Relaxed crystal structures

LaAu4Sn12 (Im-3), relaxed in r2SCAN:
{"group": "Im-3", "cell": {"a": 9.604}, "sites": [["La", "2a", 0, 0, 0], ["Au", "8c", 0.25, 0.25, 0.25], ["Sn", "24g", 0, 0.1543, 0.3488]]}

La4Ga2Sn5 (P2/m), relaxed in r2SCAN:
{"group": "P2/m", "cell": {"a": 7.62, "b": 4.627, "c": 8.91, "beta": 90.34}, "sites": [["La", "2m", 0.2567, 0, 0.6093], ["La", "2m", 0.2751, 0, 0.1355], ["Ga", "2n", 0.417, 0.5, 0.3797], ["Sn", "1b", 0, 0.5, 0], ["Sn", "2n", 0.0628, 0.5, 0.3453], ["Sn", "2n", 0.3811, 0.5, 0.8698]]}

La4Ga2Sn5 (C2/m), relaxed in r2SCAN:
{"group": "C2/m", "cell": {"a": 17.995, "b": 4.432, "c": 9.652, "beta": 121.73}, "sites": [["La", "4i", 0.6523, 0, 0.1626], ["La", "4i", 0.6424, 0, 0.6298], ["Ga", "4i", 0.2021, 0, 0.4548], ["Sn", "4i", 0.1719, 0, 0.9196], ["Sn", "4i", 0.4893, 0, 0.2368], ["Sn", "2a", 0, 0, 0]]}

LaPdSn3 (Cmmm), relaxed in r2SCAN:
{"group": "Cmmm", "cell": {"a": 4.602, "b": 24.74, "c": 4.563}, "sites": [["La", "4i", 0, 0.1677, 0], ["Pd", "4j", 0, 0.3875, 0.5], ["Sn", "4i", 0, 0.4426, 0], ["Sn", "4j", 0, 0.0577, 0.5], ["Sn", "4j", 0, 0.2829, 0.5]]}

LaPdSn3 (I4mm), relaxed in r2SCAN:
{"group": "I4mm", "cell": {"a": 4.884, "c": 10.788}, "sites": [["La", "2a", 0, 0, 0], ["Pd", "2a", 0, 0, 0.668], ["Sn", "2a", 0, 0, 0.4286], ["Sn", "4b", 0, 0.5, 0.2628]]}

LaPd4Sn12 (Im-3), relaxed in r2SCAN:
{"group": "Im-3", "cell": {"a": 9.447}, "sites": [["La", "2a", 0, 0, 0], ["Pd", "8c", 0.25, 0.25, 0.25], ["Sn", "24g", 0, 0.16, 0.3453]]}

LaPd4Sn12 (Im-3), relaxed in PBEsol:
{"group": "Im-3", "cell": {"a": 9.373}, "sites": [["La", "2a", 0, 0, 0], ["Pd", "8c", 0.25, 0.25, 0.25], ["Sn", "24g", 0, 0.1599, 0.3444]]}

LaRhSn (P-62m), relaxed in r2SCAN:
{"group": "P-62m", "cell": {"a": 7.514, "c": 4.239}, "sites": [["La", "3f", 0.417, 0, 0], ["Rh", "1a", 0, 0, 0], ["Rh", "2d", "1/3", "2/3", 0.5], ["Sn", "3g", 0.7557, 0, 0.5]]}

La8Sn5Te (I-4), relaxed in r2SCAN:
{"group": "I-4", "cell": {"a": 9.813, "c": 9.817}, "sites": [["La", "8g", 0.0709, 0.3178, 0.9407], ["La", "8g", 0.0724, 0.1773, 0.3048], ["Sn", "2a", 0, 0, 0], ["Sn", "8g", 0.1264, 0.2491, 0.6233], ["Te", "2c", 0, 0.5, 0.25]]}
